Relaxed structures: Fm-3m HfO2(110) on P-4m2 Ga2AsP(100) [zincblende (110)]

4 cells of HfO2(110) on 3 of Ga2AsP(100), with [1-10] along [011]; the film is strained by −4.4% and −4.9% in the plane and +4.4% along its normal. The learned potential PET-MAD placed the film on the substrate, for up to three pairs of terminations. DFT then relaxed up to 6 Å on each side of the interface, with the rest of the substrate held and the rest of the film rigid, and the same atoms of each slab alone.

The interface (18 As, 36 Ga, 44 Hf, 88 O and 18 P atoms), relaxed in r2SCAN+rVV10:
204
Lattice="3.9122 5.5611 0 -7.8245 5.5611 0 0 0 57.6" pbc="T T F"
As 0 0.17 7.139
As -3.912 5.731 7.139
As 0 5.731 7.139
Ga -5.869 4.547 7.874
Ga -1.956 4.547 7.874
Ga 1.956 4.547 7.874
Ga 0.007 1.435 9.261
Ga -3.906 6.996 9.261
Ga 0.007 6.996 9.261
P -1.951 2.784 9.408
P -5.863 8.345 9.408
P -1.951 8.345 9.408
As 0.004 0.038 11.3
As -3.908 5.599 11.3
As 0.004 5.599 11.3
Ga -1.952 4.15 11.358
Ga 1.96 4.15 11.358
Ga -1.952 9.711 11.358
Ga 0 1.439 13.286
P -1.956 2.781 13.286
P 1.956 2.781 13.286
Ga -3.912 7 13.286
Ga 0 7 13.286
P -1.956 8.342 13.286
As 0 0 15.242
Ga -1.956 4.122 15.242
Ga 1.956 4.122 15.242
As -3.912 5.561 15.242
As 0 5.561 15.242
Ga -1.956 9.683 15.242
Ga 0 1.439 17.198
P -1.956 2.781 17.198
P 1.956 2.781 17.198
Ga -3.912 7 17.198
Ga 0 7 17.198
P -1.956 8.342 17.198
As 0 0 19.154
Ga -1.956 4.122 19.154
Ga 1.956 4.122 19.154
As -3.912 5.561 19.154
As 0 5.561 19.154
Ga -1.956 9.683 19.154
Ga 0 1.439 21.11
P -1.956 2.781 21.11
P 1.956 2.781 21.11
Ga -3.912 7 21.11
Ga 0 7 21.11
P -1.956 8.342 21.11
As 0 0 23.066
Ga -1.956 4.122 23.066
Ga 1.956 4.122 23.066
As -3.912 5.561 23.066
As 0 5.561 23.066
Ga -1.956 9.683 23.066
Ga 0.014 1.449 25.018
P -1.974 2.759 25.017
Ga -3.913 7.027 24.995
Ga -0.01 6.973 25.034
P -1.948 8.352 25.019
P 1.969 2.809 25.056
As -0.027 5.447 26.948
As 0.042 0.066 26.996
Ga -2.034 4.09 26.978
Ga 2.029 4.182 27.032
As -3.93 5.573 26.959
Ga -1.962 9.67 27
Ga -3.82 7.339 28.565
Ga -0.028 1.7 28.801
Ga -0.035 6.953 28.782
P -2.092 2.844 28.949
P -1.853 8.464 29.017
P 2.025 2.899 29.072
O 0.026 0.866 30.4
O 0.077 6.2 30.557
Hf -3.213 2.735 31.537
O -3.312 4.799 31.589
O -3.355 8.883 31.661
O -1.152 3.392 31.824
Hf -7.343 5.349 31.846
Hf -1.351 5.479 31.818
Hf -5.231 8.363 31.806
O 2.357 4.818 31.935
O -5.496 6.33 31.891
O -1.17 7.569 32.077
O -2.483 1.788 33.215
Hf -4.373 5.533 33.432
O 1.426 3.156 33.522
O -0.249 0.743 33.607
Hf -0.545 2.752 33.633
O -0.318 4.988 33.565
Hf -2.246 8.232 33.613
O -6.325 4.694 33.685
Hf 1.645 5.407 33.719
O -2.402 6.051 33.666
O -4.259 7.698 33.679
O -4.117 3.532 33.771
O -1.399 3.37 35.343
O 2.546 4.754 35.412
O -5.222 6.134 35.433
Hf -7.183 5.484 35.532
Hf -1.39 5.522 35.522
O -1.404 7.576 35.473
Hf -5.25 8.206 35.532
O 0.562 2.044 35.633
Hf -3.401 2.785 35.589
O 0.677 6.217 35.566
O -3.282 8.953 35.647
O -3.287 4.837 35.728
O -0.36 0.622 37.409
O -2.377 2.048 37.408
Hf -0.39 2.725 37.408
O -4.272 3.403 37.409
O 1.596 3.403 37.409
O -6.289 4.829 37.408
O -0.42 4.829 37.408
Hf -4.303 5.506 37.408
Hf 1.566 5.506 37.408
O -2.316 6.184 37.409
O -4.333 7.61 37.408
Hf -2.346 8.286 37.408
O 0.558 2.048 39.267
Hf -3.324 2.725 39.267
O -1.338 3.403 39.268
O -3.354 4.829 39.267
O 2.514 4.829 39.267
Hf -7.237 5.506 39.267
Hf -1.368 5.506 39.267
O -5.25 6.184 39.268
O 0.618 6.183 39.268
O -1.398 7.61 39.267
Hf -5.28 8.286 39.267
O -3.294 8.964 39.268
O -0.36 0.622 41.127
O -2.377 2.048 41.127
Hf -0.39 2.725 41.127
O -4.272 3.403 41.127
O 1.596 3.403 41.127
O -6.289 4.829 41.127
O -0.42 4.829 41.127
Hf -4.303 5.506 41.127
Hf 1.566 5.506 41.127
O -2.316 6.184 41.127
O -4.333 7.61 41.127
Hf -2.346 8.286 41.127
O 0.558 2.048 42.986
Hf -3.324 2.725 42.986
O -1.338 3.403 42.986
O -3.354 4.829 42.986
O 2.514 4.829 42.986
Hf -7.237 5.506 42.986
Hf -1.368 5.506 42.986
O -5.25 6.184 42.986
O 0.618 6.183 42.986
O -1.398 7.61 42.986
Hf -5.28 8.286 42.986
O -3.294 8.964 42.986
O -0.36 0.622 44.845
O -2.377 2.048 44.845
Hf -0.39 2.725 44.845
O -4.272 3.403 44.845
O 1.596 3.403 44.845
O -6.289 4.829 44.845
O -0.42 4.829 44.845
Hf -4.303 5.506 44.845
Hf 1.566 5.506 44.845
O -2.316 6.184 44.845
O -4.333 7.61 44.845
Hf -2.346 8.286 44.845
Hf -3.322 2.724 46.641
Hf -7.234 5.504 46.641
Hf -1.366 5.504 46.641
Hf -5.278 8.285 46.641
O 0.565 2.043 46.708
O -1.329 3.399 46.709
O -3.347 4.824 46.708
O 2.521 4.824 46.708
O -5.242 6.179 46.709
O 0.627 6.179 46.709
O -1.391 7.605 46.708
O -3.285 8.96 46.709
O -0.374 0.634 48.56
O -2.375 2.05 48.553
O -4.287 3.415 48.56
O 1.582 3.415 48.56
O -6.287 4.83 48.553
O -0.419 4.83 48.553
O -2.33 6.195 48.56
O -4.331 7.611 48.553
Hf -0.393 2.729 48.719
Hf -4.306 5.51 48.719
Hf 1.563 5.51 48.719
Hf -2.35 8.29 48.719
Hf -3.327 2.728 50.214
Hf -7.239 5.508 50.214
Hf -1.371 5.508 50.214
Hf -5.283 8.289 50.214
O 0.586 2.027 50.481
O -1.363 3.421 50.472
O -3.326 4.808 50.481
O 2.543 4.808 50.481
O -5.275 6.201 50.472
O 0.593 6.201 50.472
O -1.37 7.589 50.481
O -3.319 8.982 50.472

The strained slab of Fm-3m HfO2(110) alone (44 Hf and 88 O atoms), relaxed in r2SCAN+rVV10:
132
Lattice="3.9122 5.5611 0 -7.8245 5.5611 0 0 0 33.6" pbc="T T F"
O 1.105 1.657 7.047
O -2.807 4.438 7.047
O 0.808 6.046 7.621
O -3.104 8.826 7.621
O 2.799 4.624 7.765
O -1.113 7.404 7.765
Hf -3.074 2.632 7.913
Hf -1.2 5.299 7.915
Hf -6.986 5.412 7.913
Hf -5.112 8.08 7.915
O -1.015 3.174 8.047
O -4.928 5.954 8.048
Hf 1.772 5.36 9.313
Hf -2.14 8.14 9.313
O -0.126 0.712 9.513
O 1.589 3.149 9.517
O -4.038 3.493 9.513
O -2.324 5.929 9.517
O -2.359 1.822 9.804
O -6.271 4.602 9.804
O -0.201 4.886 9.805
O -4.113 7.666 9.805
Hf -0.413 2.74 9.891
Hf -4.326 5.52 9.891
O 2.458 4.867 11.357
O -1.454 7.647 11.357
Hf -3.348 2.675 11.606
O -1.401 3.446 11.56
Hf -7.261 5.456 11.606
Hf -1.331 5.542 11.604
O -5.314 6.226 11.56
Hf -5.244 8.323 11.604
O 0.531 2.064 11.668
O -3.381 4.845 11.668
O 0.529 6.245 11.832
O -3.383 9.025 11.832
O -0.361 0.622 13.475
O -2.378 2.048 13.474
Hf -0.392 2.725 13.474
O -4.273 3.402 13.475
O 1.595 3.402 13.475
O -6.29 4.829 13.474
O -0.422 4.829 13.474
Hf -4.304 5.505 13.474
Hf 1.565 5.505 13.474
O -2.317 6.183 13.475
O -4.334 7.609 13.474
Hf -2.348 8.286 13.474
O 0.556 2.048 15.333
Hf -3.326 2.725 15.333
O -1.339 3.402 15.334
O -3.356 4.829 15.333
O 2.512 4.829 15.333
Hf -7.238 5.505 15.333
Hf -1.37 5.505 15.333
O -5.251 6.183 15.334
O 0.617 6.183 15.334
O -1.4 7.609 15.333
Hf -5.282 8.286 15.333
O -3.295 8.964 15.334
O -0.361 0.622 17.193
O -2.378 2.048 17.193
Hf -0.392 2.725 17.192
O -4.273 3.402 17.193
O 1.595 3.402 17.193
O -6.29 4.829 17.193
O -0.422 4.829 17.193
Hf -4.304 5.505 17.192
Hf 1.565 5.505 17.192
O -2.317 6.183 17.193
O -4.334 7.609 17.193
Hf -2.348 8.286 17.192
O 0.556 2.048 19.052
Hf -3.326 2.725 19.052
O -1.339 3.402 19.052
O -3.356 4.829 19.052
O 2.512 4.829 19.052
Hf -7.238 5.505 19.052
Hf -1.37 5.505 19.052
O -5.251 6.183 19.052
O 0.617 6.183 19.052
O -1.4 7.609 19.052
Hf -5.282 8.286 19.052
O -3.295 8.964 19.052
O -0.361 0.622 20.911
O -2.378 2.048 20.911
Hf -0.392 2.725 20.911
O -4.273 3.402 20.911
O 1.595 3.402 20.911
O -6.29 4.829 20.911
O -0.422 4.829 20.911
Hf -4.304 5.505 20.911
Hf 1.565 5.505 20.911
O -2.317 6.183 20.911
O -4.334 7.609 20.911
Hf -2.348 8.286 20.911
Hf -3.323 2.723 22.707
Hf -7.235 5.504 22.707
Hf -1.367 5.504 22.707
Hf -5.279 8.284 22.707
O 0.564 2.043 22.774
O -1.331 3.398 22.774
O -3.348 4.824 22.774
O 2.52 4.824 22.774
O -5.243 6.179 22.774
O 0.625 6.179 22.774
O -1.392 7.604 22.774
O -3.287 8.959 22.774
O -0.375 0.634 24.626
O -2.377 2.049 24.619
O -4.288 3.414 24.626
O 1.581 3.414 24.626
O -6.289 4.83 24.619
O -0.42 4.83 24.619
O -2.332 6.195 24.626
O -4.333 7.61 24.619
Hf -0.395 2.729 24.785
Hf -4.307 5.509 24.785
Hf 1.561 5.509 24.785
Hf -2.351 8.29 24.785
Hf -3.328 2.727 26.28
Hf -7.24 5.508 26.28
Hf -1.372 5.508 26.28
Hf -5.284 8.288 26.28
O 0.585 2.027 26.547
O -1.364 3.42 26.537
O -3.327 4.808 26.547
O 2.541 4.808 26.547
O -5.277 6.201 26.537
O 0.592 6.201 26.537
O -1.371 7.588 26.547
O -3.32 8.981 26.537
